Relaxed structures from a DFT study of BCl3 adsorbed on TiN(111), with a full layer of O in the places of the next N, and H on one O in three

They can include metastable forms and reference structures, such as a clean host or a free molecule. Learned potentials proposed many of the starting structures, and made any amorphous part.

A slab (BCl3H4N36O24Ti48), relaxed in rev-vdW-DF2 with the first 48 atoms held:
116
Lattice="10.362 0 0 -5.181 8.9737 0 0 0 31.0434" pbc="T T F"
O 1.727 0 5.007
O 6.908 0 5.007
O -0.863 1.496 5.007
O 4.317 1.496 5.007
O 1.727 2.991 5.007
O 6.908 2.991 5.007
O -0.863 4.487 5.007
O 4.317 4.487 5.007
O -3.454 5.982 5.007
O 1.727 5.982 5.007
O -0.863 7.479 5.007
O 4.317 7.479 5.007
Ti 3.454 0 5.958
Ti 8.635 0 5.958
Ti 0.863 1.496 5.958
Ti 6.045 1.496 5.958
Ti -1.727 2.991 5.958
Ti 3.454 2.991 5.958
Ti 0.863 4.487 5.958
Ti 6.045 4.487 5.958
Ti -1.727 5.982 5.958
Ti 3.454 5.982 5.958
Ti -4.317 7.479 5.958
Ti 0.863 7.479 5.958
N 0 0 7.18
N 5.181 0 7.18
N 2.591 1.496 7.18
N 7.772 1.496 7.18
N 0 2.991 7.18
N 5.181 2.991 7.18
N -2.591 4.487 7.18
N 2.591 4.487 7.18
N 0 5.982 7.18
N 5.181 5.982 7.18
N -2.591 7.479 7.18
N 2.591 7.479 7.18
Ti 1.727 0 8.401
Ti 6.908 0 8.401
Ti -0.863 1.496 8.401
Ti 4.317 1.496 8.401
Ti 1.727 2.991 8.401
Ti 6.908 2.991 8.401
Ti -0.863 4.487 8.401
Ti 4.317 4.487 8.401
Ti -3.454 5.982 8.401
Ti 1.727 5.982 8.401
Ti -0.863 7.479 8.401
Ti 4.317 7.479 8.401
N 3.45 0 9.629
N 0.865 1.5 9.632
N 6.044 1.5 9.628
N -1.72 2.992 9.629
N 3.457 2.989 9.632
N 0.861 4.484 9.626
N 6.041 4.481 9.628
N -1.73 5.99 9.63
N 3.451 5.983 9.63
N -4.314 7.478 9.627
N 0.866 7.482 9.629
N 3.457 8.971 9.628
Ti 7.769 1.493 10.845
Ti -2.59 4.487 10.846
Ti 0.001 5.981 10.845
Ti 5.181 5.985 10.843
Ti 0.012 0.002 10.86
Ti 5.174 0.006 10.858
Ti 2.59 1.496 10.853
Ti 0.009 2.991 10.877
Ti 5.177 2.987 10.878
Ti 2.588 4.476 10.857
Ti -2.593 7.49 10.88
Ti 2.592 7.481 10.861
N -0.86 1.504 12.079
N 4.316 1.503 12.088
N 1.719 2.987 12.089
N 6.898 2.993 12.082
N -0.86 4.479 12.082
N 4.324 4.478 12.078
N -3.45 5.989 12.081
N 1.732 5.993 12.079
N -0.874 7.477 12.079
N 4.303 7.478 12.08
N -3.446 8.97 12.089
N 1.735 8.962 12.081
Ti 3.495 0.033 13.262
Ti 8.681 0.067 13.279
Ti 0.872 1.442 13.258
Ti 6.083 1.436 13.264
Ti 3.406 3.014 13.26
Ti 8.562 2.993 13.283
Ti 0.898 4.551 13.27
Ti 6.082 4.554 13.289
Ti -1.69 5.92 13.281
Ti 3.487 5.913 13.271
Ti 0.785 7.488 13.274
Ti 5.973 7.476 13.264
O 7.768 1.49 14.28
O 2.588 4.491 14.277
O 7.77 4.484 14.284
O 0.004 5.98 14.28
O 5.176 5.983 14.282
O 0.004 8.971 14.276
O 5.175 8.966 14.277
O -0.016 2.992 14.36
O 5.19 3.001 14.361
O -2.587 7.462 14.36
O 2.589 7.476 14.408
O 2.59 1.494 14.591
H 5.064 2.821 15.341
H 0.199 2.969 15.341
H -2.68 7.657 15.341
H 2.587 7.469 15.383
B 2.59 1.494 16.068
Cl 4.308 1.741 16.816
Cl 1.516 2.857 16.815
Cl -3.236 8.856 16.815

A slab (BCl3H4N36O24Ti48), relaxed in vdW-DF2 with the first 48 atoms held:
116
Lattice="10.6041 0 0 -5.3021 9.1834 0 0 0 31.7688" pbc="T T F"
O 1.768 0 5.124
O 7.069 0 5.124
O -0.883 1.531 5.124
O 4.418 1.531 5.124
O 1.768 3.061 5.124
O 7.069 3.061 5.124
O -0.883 4.592 5.124
O 4.418 4.592 5.124
O -3.535 6.122 5.124
O 1.768 6.122 5.124
O -0.883 7.653 5.124
O 4.418 7.653 5.124
Ti 3.534 0 6.098
Ti 8.837 0 6.098
Ti 0.883 1.531 6.098
Ti 6.186 1.531 6.098
Ti -1.768 3.061 6.098
Ti 3.534 3.061 6.098
Ti 0.883 4.592 6.098
Ti 6.186 4.592 6.098
Ti -1.768 6.122 6.098
Ti 3.534 6.122 6.098
Ti -4.418 7.653 6.098
Ti 0.883 7.653 6.098
N 0 0 7.348
N 5.302 0 7.348
N 2.651 1.531 7.348
N 7.953 1.531 7.348
N 0 3.061 7.348
N 5.302 3.061 7.348
N -2.651 4.592 7.348
N 2.651 4.592 7.348
N 0 6.122 7.348
N 5.302 6.122 7.348
N -2.651 7.653 7.348
N 2.651 7.653 7.348
Ti 1.768 0 8.597
Ti 7.069 0 8.597
Ti -0.883 1.531 8.597
Ti 4.418 1.531 8.597
Ti 1.768 3.061 8.597
Ti 7.069 3.061 8.597
Ti -0.883 4.592 8.597
Ti 4.418 4.592 8.597
Ti -3.535 6.122 8.597
Ti 1.768 6.122 8.597
Ti -0.883 7.653 8.597
Ti 4.418 7.653 8.597
N 0.881 4.588 9.85
N 3.53 0 9.853
N 0.886 1.536 9.855
N 6.184 1.535 9.851
N -1.76 3.062 9.852
N 3.538 3.058 9.855
N 6.181 4.585 9.851
N -1.77 6.13 9.852
N 3.531 6.123 9.854
N -4.414 7.653 9.85
N 0.887 7.658 9.852
N 3.537 9.18 9.851
Ti 0.014 0.003 11.108
Ti 5.292 0.008 11.106
Ti 2.651 1.531 11.096
Ti 7.947 1.528 11.084
Ti 0.01 3.06 11.139
Ti 5.296 3.058 11.14
Ti -2.651 4.592 11.088
Ti 2.648 4.577 11.106
Ti 0.003 6.118 11.085
Ti 5.303 6.127 11.083
Ti -2.652 7.668 11.142
Ti 2.653 7.657 11.117
N 1.777 0 12.374
N -0.881 1.538 12.359
N 4.413 1.538 12.373
N 1.762 3.054 12.374
N 7.06 3.061 12.36
N -0.879 4.585 12.36
N 4.424 4.585 12.359
N -3.532 6.129 12.359
N 1.771 6.131 12.359
N -0.892 7.652 12.36
N 4.406 7.652 12.361
N 1.775 9.173 12.361
Ti 3.575 0.046 13.579
Ti 8.892 0.08 13.593
Ti 0.905 1.472 13.574
Ti 6.233 1.46 13.578
Ti 3.476 3.077 13.576
Ti 8.75 3.064 13.59
Ti 0.925 4.671 13.585
Ti 6.231 4.672 13.598
Ti -1.722 6.049 13.589
Ti 3.574 6.04 13.583
Ti 0.79 7.666 13.587
Ti 6.099 7.65 13.578
O 7.951 1.526 14.588
O 2.646 4.601 14.582
O 7.951 4.59 14.589
O 0.004 6.121 14.587
O 5.298 6.122 14.589
O 0.009 9.181 14.582
O 5.293 9.173 14.582
O -0.024 3.067 14.672
O 5.32 3.076 14.673
O -2.647 7.628 14.673
O 2.65 7.651 14.719
O 2.651 1.53 14.931
H 5.223 2.932 15.649
H 0.144 3.053 15.649
H -2.723 7.779 15.649
H 2.648 7.645 15.692
B 2.651 1.529 16.428
Cl 4.395 1.754 17.175
Cl 1.583 2.927 17.174
Cl -3.329 9.089 17.175
